Relaxed point defects in Mg2OSe (Pmmn)

Each is one defect in a periodic cell, named by the atoms that it adds and removes. Nearby atoms may have rearranged, and its site needn't be the most stable one. Unless it was free, the lattice is the bulk crystal's, which may come from another functional.

Mg in place of one O atom (Mg33O15Se16, charge +4), relaxed in r2SCAN:
64
Lattice="-7.3672 0 8.0924 -7.3672 0 -8.0924 -7.3672 -8.0936 0" pbc="T T T"
Mg -13.814 -6.961 -7.21
Se -8.277 -0.913 -6.823
Se -12.033 -5.094 -6.69
Mg -10.132 -3.07 -6.735
Mg -6.445 -1.145 -5.083
O -10.114 -3.001 -4.697
Mg -10.117 -5.024 -4.451
Mg -10.182 -0.987 -4.523
Mg -13.813 -4.901 -4.345
Mg -8.298 -3.025 -3.776
Mg -11.946 -2.993 -3.698
O -8.297 -5.013 -3.455
O -8.109 -0.924 -3.531
O -4.787 -0.923 -3.535
Mg -15.98 -7.049 -3.383
Mg -11.647 -7.049 -3.383
O -15.638 -5.071 -3.425
O -11.987 -5.07 -3.425
O -11.95 -0.986 -3.441
Mg -6.447 -1.006 -2.553
Se -13.813 -6.979 -1.377
Mg -8.293 -5.015 -1.425
Se -13.814 -3.012 -1.379
Se -10.151 -3.047 -1.365
Mg -12.034 -0.991 -1.435
Se -17.541 -7.042 -1.3
Se -10.086 -7.043 -1.301
Mg -15.648 -4.962 -1.346
Mg -11.978 -4.962 -1.346
Se -6.446 -3.03 -1.231
Mg -8.713 -1.025 -1.006
Mg -4.181 -1.025 -1.004
Mg -13.814 -3.244 1.231
Se -15.677 -5.07 1.317
Se -11.95 -5.07 1.317
Se -11.982 -0.913 1.268
Mg -13.814 -7.076 1.408
Mg -17.513 -7.015 1.416
Mg -10.114 -7.015 1.416
Se -8.227 -5.094 1.402
Mg -10.128 -3.07 1.357
Mg -6.446 -2.987 1.443
Se -8.306 -0.994 1.447
Se -4.587 -0.994 1.448
O -13.814 -3.057 3.349
O -13.813 -7.063 3.404
O -10.146 -3.001 3.396
O -17.47 -7.059 3.453
O -10.157 -7.059 3.453
O -6.446 -2.971 3.461
Mg -10.142 -5.024 3.642
Mg -10.078 -0.987 3.569
Mg -13.813 -5.058 3.688
Mg -6.446 -0.975 3.744
Mg -11.962 -3.025 4.316
Mg -15.64 -7.051 4.37
Mg -11.987 -7.051 4.37
Mg -8.314 -2.994 4.394
O -11.963 -5.013 4.638
O -8.31 -0.986 4.651
Se -13.813 -7.023 6.511
Mg -11.966 -5.015 6.668
Se -10.109 -3.046 6.728
Mg -8.226 -0.991 6.657

Mg in place of one O atom (Mg33O15Se16, charge -2), loosely relaxed in r2SCAN:
64
Lattice="-7.3672 0 8.0924 -7.3672 0 -8.0924 -7.3672 -8.0936 0" pbc="T T T"
Se -11.7 -4.791 -6.938
Se -8.281 -1.03 -6.879
Mg -10.043 -2.885 -6.756
Mg -14.518 -6.898 -5.57
O -10.082 -3.014 -4.692
Mg -10.087 -5.043 -4.47
Mg -10.108 -0.997 -4.397
Mg -12.118 -6.992 -4.171
Mg -6.635 -1.021 -4.159
Mg -13.879 -4.947 -3.792
Mg -11.909 -3.048 -3.779
Mg -8.351 -3.079 -3.569
O -4.632 -0.943 -3.493
O -8.278 -5.098 -3.433
O -11.818 -5.023 -3.409
O -11.962 -1.048 -3.429
Mg -15.85 -7.096 -3.292
O -15.895 -4.962 -3.197
O -8.474 -1.128 -3.183
Mg -11.89 -5.149 -1.391
Mg -8.281 -5.12 -1.383
Se -10.086 -3.157 -1.359
Mg -11.914 -1.202 -1.427
Mg -4.629 -0.888 -1.444
Se -10.11 -7.093 -1.304
Se -13.818 -3.097 -1.337
Se -6.435 -3.029 -1.315
Se -17.57 -7.114 -1.204
Se -13.871 -7.078 -1.23
Mg -15.784 -4.925 -1.218
Mg -8.307 -1.131 -1.204
Mg -20.082 -7.139 0.801
Se -8.311 -5.037 1.247
Se -11.771 -1.343 1.205
Mg -17.213 -7.105 1.394
Mg -13.74 -7.109 1.393
Mg -10.166 -7.118 1.428
Se -11.968 -5.095 1.366
Se -15.595 -5.034 1.395
Mg -10.04 -3.148 1.373
Mg -13.814 -2.937 1.425
Se -8.219 -1.066 1.424
Se -4.62 -1.019 1.387
Mg -6.402 -3.258 1.532
O -17.455 -7.079 3.37
O -13.825 -7.086 3.424
O -10.154 -3.029 3.429
O -10.24 -7.073 3.516
O -13.873 -3.022 3.474
O -6.477 -3.023 3.544
Mg -10.177 -5.055 3.708
Mg -13.825 -5.049 3.657
Mg -10.164 -0.998 3.665
Mg -6.451 -1.024 3.685
Mg -15.658 -7.091 4.393
Mg -12.007 -2.983 4.353
Mg -12.035 -7.087 4.455
Mg -8.391 -2.989 4.464
O -12.009 -5.018 4.648
O -8.306 -0.98 4.655
Se -13.755 -7.098 6.598
Mg -11.928 -4.906 6.651
Se -10.175 -2.892 6.673
Mg -8.295 -0.993 6.71

Mg in place of one O atom (Mg33O15Se16, charge -4), loosely relaxed in r2SCAN:
64
Lattice="-7.3672 0 8.0924 -7.3672 0 -8.0924 -7.3672 -8.0936 0" pbc="T T T"
Se -11.88 -4.97 -6.876
Mg -10.037 -3.017 -6.777
Se -8.236 -1.032 -6.779
Mg -13.814 -7.013 -6.689
O -10.015 -3.055 -4.722
Mg -10.044 -5.04 -4.571
Mg -10.115 -1.026 -4.498
Mg -13.813 -5.082 -4.381
Mg -6.446 -0.876 -4.228
Mg -11.915 -2.977 -3.947
Mg -15.751 -7 -3.75
Mg -11.875 -7 -3.748
O -15.797 -4.905 -3.674
O -11.829 -4.906 -3.673
Mg -8.271 -3.056 -3.707
O -8.32 -5.098 -3.453
O -8.4 -1.075 -3.542
O -4.493 -1.075 -3.541
O -11.989 -1.022 -3.409
Mg -13.814 -6.804 -1.9
Mg -15.65 -4.944 -1.606
Mg -11.977 -4.944 -1.605
Mg -8.492 -0.908 -1.58
Mg -4.402 -0.908 -1.579
Se -6.446 -3.297 -1.513
Mg -8.309 -5.075 -1.406
Se -10.119 -3.006 -1.387
Mg -12.054 -1.037 -1.375
Se -17.643 -7.174 -1.275
Se -9.985 -7.174 -1.276
Se -13.813 -2.916 -1.326
Se -6.448 -0.457 -0.28
Se -8.38 -4.97 1.216
Se -15.658 -5.071 1.349
Se -11.969 -5.071 1.349
Mg -10.223 -3.017 1.316
Mg -6.446 -2.963 1.259
Se -12.024 -1.032 1.314
Mg -17.53 -7.123 1.359
Mg -10.097 -7.123 1.359
Mg -13.814 -3.007 1.398
Mg -13.814 -6.869 1.483
Se -8.506 -1.121 1.654
Se -4.387 -1.119 1.653
O -17.459 -7.068 3.41
O -10.168 -7.067 3.409
O -10.246 -3.056 3.371
O -13.814 -3.049 3.431
O -6.446 -3.03 3.35
O -13.813 -7.069 3.475
Mg -10.215 -5.04 3.522
Mg -10.145 -1.026 3.595
Mg -6.446 -1.006 3.665
Mg -13.814 -5.053 3.806
Mg -8.344 -2.977 4.143
Mg -11.989 -3.056 4.387
Mg -15.677 -7.111 4.452
Mg -11.95 -7.111 4.452
O -11.94 -5.098 4.64
O -8.271 -1.022 4.683
Se -13.814 -7.024 6.72
Mg -11.95 -5.075 6.687
Se -10.14 -3.005 6.705
Mg -8.206 -1.038 6.718

Mg in place of one O atom (Mg33O15Se16, charge +3, atomic moments summing to 0.3 μB), relaxed in r2SCAN:
64
Lattice="-7.3672 0 8.0924 -7.3672 0 -8.0924 -7.3672 -8.0936 0" pbc="T T T"
Mg -13.814 -6.92 -7.092
Se -8.311 -0.947 -6.823
Se -12 -5.059 -6.723
Mg -10.134 -3.058 -6.728
Mg -6.443 -1.019 -5.132
O -10.127 -3.005 -4.686
Mg -10.197 -0.992 -4.479
Mg -13.814 -4.99 -4.402
Mg -10.121 -5.027 -4.434
Mg -8.311 -3.016 -3.752
Mg -11.971 -3.016 -3.695
Mg -15.882 -7.052 -3.477
Mg -11.745 -7.052 -3.477
O -8.284 -5.009 -3.453
O -15.646 -5.06 -3.428
O -11.982 -5.061 -3.428
O -11.972 -0.991 -3.44
O -4.645 -0.98 -3.353
O -8.25 -0.979 -3.35
Mg -6.447 -1.004 -2.6
Mg -15.643 -4.993 -1.358
Mg -11.984 -4.994 -1.358
Mg -8.295 -5.01 -1.414
Se -13.814 -3.014 -1.375
Mg -12.037 -0.994 -1.428
Se -17.542 -7.019 -1.329
Se -13.813 -7.004 -1.321
Se -10.085 -7.019 -1.329
Se -10.175 -3.065 -1.349
Se -6.446 -3.043 -1.254
Mg -8.725 -1.022 -1.135
Mg -4.17 -1.022 -1.134
Mg -13.814 -3.195 1.249
Se -15.66 -5.056 1.338
Se -11.967 -5.057 1.339
Se -11.947 -0.948 1.267
Mg -13.813 -7.082 1.403
Mg -17.501 -7.02 1.404
Mg -10.126 -7.021 1.404
Se -8.26 -5.059 1.369
Mg -10.126 -3.058 1.364
Mg -6.446 -2.988 1.421
Se -8.311 -0.992 1.385
Se -4.582 -0.992 1.386
O -17.473 -7.064 3.447
O -13.813 -7.062 3.41
O -10.154 -7.064 3.447
O -13.813 -2.963 3.383
O -10.133 -3.005 3.406
O -6.446 -3 3.442
Mg -10.063 -0.993 3.612
Mg -13.813 -5.034 3.669
Mg -10.139 -5.027 3.658
Mg -6.446 -0.985 3.713
Mg -11.948 -3.017 4.341
Mg -15.634 -7.047 4.386
Mg -11.993 -7.047 4.386
Mg -8.289 -3.015 4.397
O -11.975 -5.009 4.64
O -8.288 -0.991 4.652
Se -13.813 -7.032 6.586
Mg -11.965 -5.01 6.679
Se -10.085 -3.064 6.743
Mg -8.223 -0.994 6.665

Mg in place of one O atom (Mg33O15Se16, charge +1, atomic moments summing to 0.4 μB), relaxed in r2SCAN:
64
Lattice="-7.3672 0 8.0924 -7.3672 0 -8.0924 -7.3672 -8.0936 0" pbc="T T T"
Se -11.859 -4.895 -6.78
Se -8.367 -1.064 -6.801
Mg -10.091 -3.014 -6.71
Mg -13.814 -8.081 -5.571
O -10.191 -3.05 -4.661
Mg -13.813 -5.117 -4.412
Mg -10.188 -5.073 -4.415
Mg -10.194 -1.032 -4.396
Mg -8.382 -3.056 -3.784
Mg -12.009 -3.055 -3.633
Mg -15.782 -7.143 -3.456
Mg -11.846 -7.142 -3.456
O -8.335 -5.041 -3.458
O -15.629 -5.104 -3.396
O -11.998 -5.103 -3.396
O -11.995 -1.004 -3.413
Mg -6.447 -1.248 -3.234
O -8.455 -1.093 -3.236
O -4.438 -1.093 -3.236
Mg -8.397 -4.979 -1.449
Mg -12.004 -1.007 -1.385
Se -13.814 -7.186 -1.317
Se -17.522 -7.046 -1.285
Se -10.105 -7.047 -1.285
Mg -15.602 -5.055 -1.321
Mg -12.025 -5.054 -1.321
Se -10.212 -3.073 -1.338
Se -13.814 -3.031 -1.312
Se -6.447 -3.023 -1.275
Mg -8.534 -1.085 -1.192
Mg -4.359 -1.085 -1.192
Mg -6.446 -6.259 0.716
Se -8.4 -4.895 1.313
Se -11.893 -1.064 1.291
Mg -17.512 -7.072 1.419
Mg -13.814 -7.064 1.392
Mg -10.115 -7.071 1.419
Se -15.639 -5.052 1.383
Se -11.989 -5.053 1.383
Mg -10.169 -3.014 1.382
Mg -6.446 -2.953 1.434
Se -8.298 -0.986 1.405
Se -4.595 -0.986 1.405
Mg -13.814 -2.989 1.487
O -13.814 -7.072 3.414
O -10.068 -3.05 3.431
O -17.51 -7.098 3.464
O -10.117 -7.098 3.464
O -6.446 -3.053 3.457
O -13.813 -2.984 3.569
Mg -10.071 -5.073 3.677
Mg -13.814 -5.044 3.721
Mg -10.066 -1.032 3.696
Mg -6.446 -1.005 3.706
Mg -11.878 -3.056 4.309
Mg -15.652 -7.066 4.369
Mg -11.975 -7.066 4.369
Mg -8.251 -3.056 4.46
O -11.925 -5.041 4.635
O -8.265 -1.004 4.679
Se -13.814 -7.032 6.509
Mg -11.863 -4.979 6.644
Mg -8.256 -1.007 6.707
Se -10.047 -3.073 6.754

Mg in place of one O atom (Mg33O15Se16, charge -1, atomic moments summing to 0.3 μB), relaxed in r2SCAN:
64
Lattice="-7.3672 0 8.0924 -7.3672 0 -8.0924 -7.3672 -8.0936 0" pbc="T T T"
Se -11.723 -4.815 -6.897
Se -8.285 -1.016 -6.823
Mg -10.047 -2.907 -6.735
Mg -14.567 -6.961 -5.61
O -10.106 -3.029 -4.674
Mg -10.107 -5.054 -4.44
Mg -10.122 -1.01 -4.402
Mg -12.106 -7.042 -4.176
Mg -6.589 -1.041 -4.112
Mg -13.919 -4.975 -3.838
Mg -11.935 -3.06 -3.759
Mg -8.353 -3.078 -3.583
O -4.609 -0.957 -3.471
O -11.9 -5.07 -3.425
O -8.283 -5.093 -3.431
O -11.966 -1.047 -3.436
Mg -15.863 -7.083 -3.272
O -15.873 -4.957 -3.2
O -8.456 -1.103 -3.214
Mg -11.9 -5.157 -1.388
Mg -8.278 -5.111 -1.381
Se -10.105 -3.152 -1.389
Mg -11.916 -1.186 -1.434
Mg -4.608 -0.89 -1.424
Se -13.864 -7.061 -1.252
Se -10.105 -7.094 -1.312
Se -13.801 -3.085 -1.33
Se -6.43 -3.023 -1.313
Se -17.56 -7.092 -1.204
Mg -15.76 -4.92 -1.21
Mg -8.314 -1.133 -1.222
Mg -20.104 -7.122 0.77
Se -11.766 -1.302 1.205
Se -8.329 -5.035 1.264
Mg -17.196 -7.087 1.393
Mg -13.745 -7.093 1.39
Mg -10.202 -7.104 1.406
Se -11.979 -5.073 1.368
Se -15.589 -5.014 1.405
Mg -10.054 -3.134 1.367
Mg -13.8 -2.936 1.445
Se -8.217 -1.068 1.402
Se -4.624 -1.022 1.379
Mg -6.417 -3.226 1.504
O -17.457 -7.081 3.366
O -13.821 -7.084 3.417
O -10.141 -3.023 3.427
O -10.205 -7.081 3.504
O -6.486 -3.051 3.53
O -13.858 -3.02 3.494
Mg -10.157 -5.052 3.69
Mg -13.819 -5.047 3.673
Mg -10.145 -0.999 3.671
Mg -6.451 -1.029 3.679
Mg -15.651 -7.086 4.389
Mg -12.023 -7.087 4.435
Mg -11.98 -2.993 4.363
Mg -8.387 -2.984 4.478
O -11.983 -5.024 4.652
O -8.294 -0.979 4.661
Se -13.761 -7.087 6.577
Mg -11.923 -4.908 6.658
Se -10.16 -2.891 6.694
Mg -8.282 -0.98 6.718

Mg in place of one O atom (Mg33O15Se16, charge -3, atomic moments summing to 0.3 μB), loosely relaxed in r2SCAN:
64
Lattice="-7.3672 0 8.0924 -7.3672 0 -8.0924 -7.3672 -8.0936 0" pbc="T T T"
Se -11.907 -5.016 -6.846
Mg -10.032 -3.021 -6.767
Se -8.235 -1.023 -6.773
Mg -13.814 -7.007 -6.733
O -9.967 -3.032 -4.722
Mg -10.003 -5.031 -4.578
Mg -10.081 -1.012 -4.496
Mg -6.446 -0.895 -4.372
Mg -13.813 -5.052 -4.307
Mg -11.889 -2.966 -4.001
Mg -15.768 -6.965 -3.718
Mg -11.858 -6.965 -3.717
O -11.779 -4.878 -3.686
Mg -8.242 -3.039 -3.667
O -8.299 -5.097 -3.452
O -8.342 -1.022 -3.503
O -4.55 -1.022 -3.502
O -11.968 -1.035 -3.411
Mg -13.814 -6.646 -1.855
Mg -15.766 -4.914 -1.634
Mg -11.861 -4.915 -1.633
Se -6.447 -3.316 -1.475
Mg -8.538 -0.925 -1.537
Mg -4.355 -0.926 -1.536
Mg -8.277 -5.102 -1.401
Se -10.089 -3.009 -1.361
Mg -12.055 -1.067 -1.383
Se -17.65 -7.177 -1.285
Se -9.976 -7.177 -1.285
Se -13.814 -2.961 -1.323
Se -6.447 -0.412 -0.408
Se -8.354 -5.015 1.246
Se -15.652 -5.097 1.325
Se -11.975 -5.097 1.325
Mg -10.229 -3.02 1.325
Mg -6.446 -2.992 1.278
Se -12.025 -1.022 1.319
Mg -17.518 -7.125 1.359
Mg -10.109 -7.124 1.359
Mg -13.814 -3.036 1.375
Mg -13.813 -6.956 1.496
Se -8.47 -1.132 1.642
Se -4.422 -1.132 1.641
O -17.455 -7.07 3.409
O -10.171 -7.07 3.409
O -13.814 -3.037 3.42
O -10.293 -3.032 3.371
O -6.446 -3.035 3.363
O -13.813 -7.088 3.48
Mg -10.257 -5.031 3.514
Mg -10.179 -1.012 3.597
Mg -6.446 -1.021 3.705
Mg -13.814 -5.06 3.772
Mg -8.371 -2.966 4.089
O -8.48 -4.878 4.406
Mg -12.018 -3.039 4.426
Mg -15.675 -7.118 4.45
Mg -11.952 -7.118 4.45
O -11.961 -5.097 4.64
O -8.291 -1.035 4.682
Se -13.813 -7.074 6.711
Mg -11.983 -5.103 6.692
Se -10.17 -3.009 6.732
Mg -8.205 -1.068 6.709

Mg in place of one Se atom (Mg33O16Se15, charge +4), loosely relaxed in r2SCAN:
64
Lattice="-7.3672 0 8.0924 -7.3672 0 -8.0924 -7.3672 -8.0936 0" pbc="T T T"
Se -12.014 -5.039 -6.785
Mg -10.128 -3.036 -6.759
Se -8.322 -1.008 -6.783
Mg -13.807 -7.086 -6.734
O -10.147 -2.999 -4.727
O -13.819 -7.086 -4.63
Mg -13.823 -5.044 -4.459
Mg -10.128 -5.046 -4.495
Mg -6.462 -1.032 -4.463
Mg -10.13 -0.998 -4.359
Mg -11.93 -7.086 -3.89
Mg -12 -3.01 -3.88
Mg -15.684 -7.085 -3.808
Mg -8.319 -3.021 -3.738
O -11.989 -5.048 -3.497
O -11.983 -1.013 -3.46
O -4.618 -1.032 -3.509
O -15.617 -5.092 -3.427
O -8.372 -5.038 -3.394
O -8.261 -0.982 -3.431
Mg -11.816 -4.694 -1.56
Mg -4.44 -1.419 -1.583
Se -17.402 -7.078 -1.381
Se -10.302 -7.102 -1.435
Mg -15.781 -4.97 -1.417
Mg -8.259 -4.968 -1.359
Se -13.825 -3.081 -1.377
Se -6.462 -2.989 -1.376
Mg -8.422 -1.105 -1.424
Mg -11.998 -1.021 -1.399
Se -10.106 -2.976 -1.34
Mg -12.335 -7.138 -0.183
Se -12.127 -5.183 1.196
Se -8.273 -0.959 1.232
Se -4.708 -0.971 1.225
Mg -17.577 -7.082 1.31
Se -15.707 -5.053 1.253
Se -8.342 -5.058 1.309
Mg -13.897 -3.047 1.345
Mg -10.093 -3 1.325
Mg -6.513 -3.035 1.344
Se -11.999 -1.053 1.304
Mg -9.956 -7.086 1.449
Mg -14.259 -7.014 1.788
O -10.127 -3.066 3.349
O -17.474 -7.082 3.364
O -10.153 -7.079 3.424
O -13.856 -3.076 3.383
O -6.488 -3.003 3.38
O -13.886 -7.066 3.636
Mg -10.116 -1.02 3.601
Mg -10.109 -5.067 3.737
Mg -6.501 -1.008 3.837
Mg -13.869 -5.046 3.916
Mg -11.986 -3.057 4.173
Mg -11.973 -7.077 4.419
Mg -8.3 -3.046 4.367
Mg -15.746 -7.08 4.519
O -11.965 -5.043 4.633
O -8.355 -1.026 4.683
Mg -11.979 -5.038 6.698
Se -10.084 -3.096 6.74
Mg -8.239 -1.097 6.724
Se -13.877 -7.072 6.789

Mg in place of one Se atom (Mg33O16Se15, charge -2, atomic moments summing to 0.7 μB), relaxed in r2SCAN:
64
Lattice="-7.3672 0 8.0924 -7.3672 0 -8.0924 -7.3672 -8.0936 0" pbc="T T T"
Se -11.975 -5.073 -6.764
Se -8.292 -0.995 -6.767
Mg -13.813 -7.088 -6.68
Mg -10.134 -3.033 -6.743
O -10.142 -3.033 -4.695
O -13.813 -7.08 -4.647
Mg -10.123 -5.054 -4.484
Mg -10.149 -1.008 -4.494
Mg -13.813 -5.084 -4.255
Mg -6.446 -0.977 -4.213
Mg -11.946 -3.014 -3.718
Mg -8.324 -3.048 -3.739
Mg -15.701 -7.082 -3.611
Mg -11.925 -7.082 -3.611
O -15.727 -5.003 -3.492
O -11.898 -5.003 -3.492
O -8.378 -1.064 -3.503
O -4.513 -1.064 -3.502
O -8.302 -5.056 -3.446
O -11.962 -0.999 -3.446
Mg -8.301 -5.075 -1.384
Mg -15.548 -4.988 -1.422
Mg -12.077 -4.988 -1.422
Mg -8.2 -1.083 -1.438
Mg -4.691 -1.083 -1.438
Mg -11.958 -0.979 -1.383
Se -17.532 -7.073 -1.336
Mg -13.813 -7.09 -1.316
Se -10.092 -7.073 -1.336
Se -6.446 -3.196 -1.344
Se -10.131 -3.032 -1.349
Se -13.813 -2.86 -1.334
Mg -17.481 -7.074 1.346
Mg -10.144 -7.074 1.345
Se -8.282 -5.073 1.328
Mg -10.125 -3.033 1.35
Se -11.965 -0.994 1.326
Mg -13.812 -7.058 1.442
Se -15.665 -5.004 1.393
Se -11.96 -5.004 1.394
Mg -6.445 -3.073 1.396
Mg -13.812 -2.977 1.403
Se -8.298 -1.051 1.381
Se -4.593 -1.05 1.381
O -17.48 -7.077 3.41
O -10.145 -7.077 3.41
O -10.116 -3.033 3.397
O -13.813 -7.074 3.462
O -13.812 -3.011 3.456
O -6.445 -3.045 3.452
Mg -10.135 -5.053 3.608
Mg -10.109 -1.008 3.599
Mg -13.813 -5.041 3.708
Mg -6.445 -1.012 3.696
Mg -15.671 -7.075 4.436
Mg -11.955 -7.075 4.436
Mg -11.934 -3.048 4.354
Mg -8.313 -3.014 4.374
O -11.957 -5.056 4.647
O -8.295 -1 4.646
Se -13.812 -7.075 6.741
Mg -11.957 -5.075 6.709
Se -10.126 -3.032 6.743
Mg -8.3 -0.979 6.709

Mg in place of one Se atom (Mg33O16Se15, charge -4), relaxed in r2SCAN:
64
Lattice="-7.3672 0 8.0924 -7.3672 0 -8.0924 -7.3672 -8.0936 0" pbc="T T T"
Se -11.961 -5.077 -6.79
Se -8.296 -0.991 -6.781
Mg -13.813 -7.065 -6.698
Mg -10.121 -3.033 -6.733
O -13.812 -7.067 -4.723
O -10.122 -3.03 -4.678
Mg -10.079 -5.049 -4.504
Mg -10.166 -1.01 -4.501
Mg -6.446 -0.915 -4.081
Mg -13.812 -5.14 -4.03
Mg -11.928 -3.025 -3.719
Mg -8.318 -3.032 -3.708
Mg -15.71 -7.073 -3.591
Mg -11.915 -7.075 -3.592
O -15.81 -4.988 -3.522
O -11.815 -4.987 -3.522
O -8.423 -1.062 -3.52
O -4.467 -1.063 -3.52
O -8.27 -5.053 -3.45
O -11.987 -1.009 -3.447
Mg -13.812 -7.056 -1.41
Mg -15.604 -5.108 -1.439
Mg -12.02 -5.107 -1.441
Mg -8.27 -5.057 -1.387
Mg -11.992 -1.006 -1.384
Mg -8.21 -0.934 -1.431
Mg -4.681 -0.937 -1.431
Se -17.662 -7.084 -1.307
Se -9.966 -7.083 -1.307
Se -6.447 -3.155 -1.329
Se -10.124 -3.029 -1.349
Se -13.814 -2.898 -1.314
Mg -17.463 -7.079 1.342
Mg -13.812 -7.098 1.275
Mg -10.163 -7.079 1.342
Se -8.297 -5.077 1.302
Se -11.963 -0.991 1.311
Se -15.683 -4.963 1.418
Se -11.942 -4.962 1.418
Mg -6.445 -3.142 1.434
Mg -10.137 -3.033 1.359
Mg -13.813 -2.93 1.428
Se -8.335 -1.116 1.434
Se -4.555 -1.116 1.434
O -17.445 -7.077 3.406
O -13.813 -7.084 3.393
O -10.181 -7.077 3.406
O -10.135 -3.03 3.414
O -6.446 -3.086 3.485
O -13.813 -2.981 3.479
Mg -13.813 -5.039 3.632
Mg -10.179 -5.049 3.588
Mg -10.092 -1.01 3.592
Mg -6.446 -1.028 3.644
Mg -15.637 -7.079 4.44
Mg -11.989 -7.079 4.439
Mg -11.94 -3.032 4.384
Mg -8.33 -3.025 4.375
O -11.989 -5.053 4.643
O -8.271 -1.009 4.647
Se -13.811 -7.07 6.692
Mg -11.987 -5.055 6.705
Se -10.13 -3.027 6.743
Mg -8.266 -1.004 6.709

Mg in place of one Se atom (Mg33O16Se15, charge +3, atomic moments summing to 0.3 μB), relaxed in r2SCAN:
64
Lattice="-7.3672 0 8.0924 -7.3672 0 -8.0924 -7.3672 -8.0936 0" pbc="T T T"
Se -12.003 -5.024 -6.771
Mg -10.131 -3.02 -6.756
Se -8.335 -1.005 -6.77
Mg -13.816 -7.084 -6.733
O -10.144 -2.992 -4.722
O -13.798 -7.085 -4.644
Mg -13.809 -5.044 -4.454
Mg -10.126 -5.043 -4.496
Mg -6.444 -1.03 -4.457
Mg -10.118 -0.991 -4.368
Mg -11.994 -3.003 -3.868
Mg -15.663 -7.084 -3.809
Mg -11.931 -7.085 -3.806
Mg -8.311 -3.016 -3.716
O -11.971 -5.028 -3.489
O -11.979 -1.011 -3.463
O -4.6 -1.048 -3.495
O -15.612 -5.096 -3.43
O -8.365 -5.037 -3.395
O -8.251 -0.978 -3.433
Mg -11.803 -4.686 -1.538
Mg -4.435 -1.397 -1.547
Se -17.426 -7.082 -1.38
Se -10.288 -7.084 -1.414
Mg -15.694 -5.038 -1.403
Mg -8.266 -4.997 -1.354
Se -13.826 -3.055 -1.388
Se -6.463 -3.015 -1.381
Mg -11.986 -1.015 -1.396
Mg -8.325 -1.033 -1.404
Se -10.063 -2.94 -1.346
Mg -12.622 -7.098 -0.438
Se -12.11 -5.195 1.182
Se -4.729 -0.9 1.189
Mg -17.575 -7.083 1.326
Se -15.703 -5.062 1.293
Se -8.345 -5.065 1.325
Mg -13.881 -3.064 1.342
Mg -10.115 -3.036 1.335
Mg -6.507 -3.016 1.342
Se -11.997 -1.055 1.319
Se -8.309 -0.989 1.295
Mg -10.083 -7.085 1.399
Mg -14.201 -7.056 1.747
O -17.491 -7.083 3.38
O -10.152 -7.082 3.413
O -13.849 -3.074 3.385
O -10.131 -3.078 3.365
O -6.481 -3.003 3.382
O -13.888 -7.074 3.619
Mg -10.118 -1.026 3.598
Mg -10.108 -5.079 3.724
Mg -6.505 -1.011 3.834
Mg -13.872 -5.053 3.873
Mg -11.986 -3.067 4.206
Mg -11.975 -7.08 4.411
Mg -8.3 -3.054 4.383
Mg -15.753 -7.081 4.521
O -11.969 -5.054 4.631
O -8.356 -1.03 4.691
Mg -11.977 -5.05 6.698
Se -10.056 -3.127 6.739
Mg -8.257 -1.071 6.734
Se -13.858 -7.077 6.778

Mg in place of one Se atom (Mg33O16Se15, charge -1, atomic moments summing to 0.3 μB), relaxed in r2SCAN:
64
Lattice="-7.3672 0 8.0924 -7.3672 0 -8.0924 -7.3672 -8.0936 0" pbc="T T T"
Se -11.963 -5.081 -6.77
Se -8.298 -0.985 -6.772
Mg -13.813 -7.083 -6.698
Mg -10.131 -3.032 -6.74
O -13.813 -7.079 -4.656
O -10.136 -3.032 -4.693
Mg -10.132 -5.052 -4.478
Mg -10.133 -1.01 -4.484
Mg -13.812 -5.069 -4.293
Mg -6.446 -0.992 -4.27
Mg -15.687 -7.08 -3.676
Mg -11.939 -7.08 -3.676
Mg -8.319 -3.055 -3.747
Mg -11.944 -3.007 -3.735
O -15.7 -5.008 -3.487
O -11.925 -5.008 -3.486
O -8.343 -1.056 -3.489
O -4.548 -1.056 -3.489
O -8.317 -5.067 -3.436
O -11.942 -0.991 -3.437
Mg -8.335 -5.086 -1.382
Mg -15.522 -4.894 -1.421
Mg -12.104 -4.893 -1.42
Se -10.128 -3.032 -1.35
Mg -8.166 -1.169 -1.428
Mg -4.724 -1.169 -1.428
Mg -11.921 -0.972 -1.381
Se -17.353 -7.075 -1.342
Se -10.273 -7.074 -1.342
Se -6.447 -3.228 -1.349
Se -13.815 -2.822 -1.339
Mg -13.814 -7.08 -1.224
Mg -17.459 -7.076 1.349
Mg -10.166 -7.076 1.348
Se -8.295 -5.079 1.322
Se -11.96 -0.984 1.321
Se -15.654 -5.007 1.389
Se -11.971 -5.007 1.39
Mg -6.445 -3.064 1.394
Mg -13.812 -2.992 1.399
Mg -10.128 -3.032 1.352
Se -8.285 -1.053 1.381
Se -4.606 -1.053 1.382
Mg -13.812 -7.068 1.508
O -17.487 -7.077 3.407
O -10.138 -7.077 3.406
O -10.123 -3.032 3.4
O -6.445 -3.037 3.448
O -13.812 -7.077 3.494
O -13.812 -3.021 3.451
Mg -10.127 -5.052 3.615
Mg -10.126 -1.009 3.609
Mg -13.812 -5.044 3.735
Mg -6.445 -1.013 3.731
Mg -11.939 -3.055 4.347
Mg -15.68 -7.076 4.413
Mg -11.945 -7.076 4.413
Mg -8.314 -3.007 4.356
O -11.941 -5.067 4.657
O -8.316 -0.991 4.655
Mg -11.923 -5.085 6.711
Se -10.125 -3.032 6.742
Mg -8.337 -0.971 6.71
Se -13.812 -7.078 6.752
